Relaxed surfaces of FeSi (P213)

Miller indices refer to the conventional cell with roughly a = 4.4 Å. A slab's termination, or an adsorbate's site, needn't be the most stable one. Unless it was free, the lattice is the bulk crystal's, which may come from another functional.

A (210) slab (24 Fe and 24 Si atoms), relaxed in PBEsol:
48
Lattice="4.4034 0 0 0 9.8463 0 0 0 24.6125" pbc="T T F"
Si 0.672 7.927 7.069
Fe 1.556 3.01 7.215
Si 1.558 0.671 7.296
Si 3.704 2.241 7.367
Fe 0.603 5.655 7.382
Si 2.842 4.875 7.527
Fe 2.852 7.193 7.588
Fe 3.813 9.695 7.709
Si 0.695 3.999 9.037
Fe 1.597 9.053 9.092
Fe 0.622 1.697 9.204
Si 1.513 6.578 9.29
Si 3.714 8.2 9.406
Fe 2.813 3.231 9.537
Si 2.908 0.95 9.643
Fe 3.767 5.736 9.611
Si 0.699 0.054 11.018
Fe 1.594 5.097 11.057
Fe 0.605 7.603 11.143
Si 1.506 2.639 11.268
Si 3.708 4.255 11.367
Fe 2.809 9.135 11.497
Fe 3.794 1.799 11.596
Si 2.896 6.843 11.629
Fe 1.592 1.155 13.017
Si 0.695 5.957 12.983
Fe 0.607 3.665 13.116
Si 1.507 8.546 13.245
Si 3.708 0.315 13.345
Fe 2.807 5.197 13.469
Si 2.901 2.899 13.595
Fe 3.796 7.703 13.556
Si 0.706 2.004 14.969
Fe 1.566 7.064 15.002
Fe 0.611 9.569 15.075
Si 1.512 4.601 15.206
Si 3.715 6.222 15.322
Fe 2.824 1.257 15.408
Fe 3.798 3.747 15.52
Si 2.897 8.801 15.575
Fe 1.612 3.106 16.904
Fe 0.65 5.607 17.025
Si 0.641 7.925 17.086
Si 1.503 0.713 17.246
Fe 2.804 7.145 17.231
Si 3.759 2.283 17.316
Fe 3.758 9.79 17.398
Si 2.873 4.873 17.543

A (201) slab (24 Fe and 24 Si atoms), relaxed in PBEsol:
48
Lattice="4.4034 0 0 0 9.8463 0 0 0 26.3139" pbc="T T F"
Si 0.652 0.13 7.301
Si 1.578 6.196 7.764
Fe 2.865 9.593 7.953
Fe 1.552 2.042 8.171
Fe 3.766 5.806 8.504
Fe 0.584 8.113 8.632
Si 3.725 1.743 8.659
Si 0.688 4.012 8.908
Si 2.843 7.809 9.33
Si 1.513 0.283 9.681
Fe 2.802 3.663 9.865
Fe 1.615 6.044 10.055
Fe 3.791 9.661 10.435
Fe 0.602 2.25 10.536
Si 3.744 5.579 10.741
Si 0.702 7.923 11.008
Si 2.893 1.917 11.339
Si 1.508 4.232 11.617
Fe 2.815 7.601 11.859
Fe 1.592 0.171 11.963
Fe 3.797 3.764 12.395
Fe 0.607 6.171 12.513
Si 3.706 9.539 12.718
Si 0.698 2.028 12.976
Si 2.9 5.849 13.338
Si 1.504 8.184 13.596
Fe 2.809 1.706 13.801
Fe 1.595 4.113 13.919
Fe 3.794 7.706 14.351
Fe 0.614 0.276 14.455
Si 3.71 3.645 14.697
Si 0.691 5.96 14.975
Si 2.904 9.801 15.306
Si 1.543 2.298 15.573
Fe 2.804 5.627 15.778
Fe 1.59 8.063 15.879
Fe 3.816 1.833 16.259
Fe 0.6 4.214 16.449
Si 3.715 7.594 16.633
Si 0.642 0.068 16.984
Si 2.89 3.865 17.406
Si 1.523 6.134 17.654
Fe 2.785 9.61 17.682
Fe 1.565 2.071 17.81
Fe 3.754 5.835 18.143
Fe 0.664 8.131 18.361
Si 3.78 1.681 18.55
Si 2.854 7.747 19.013
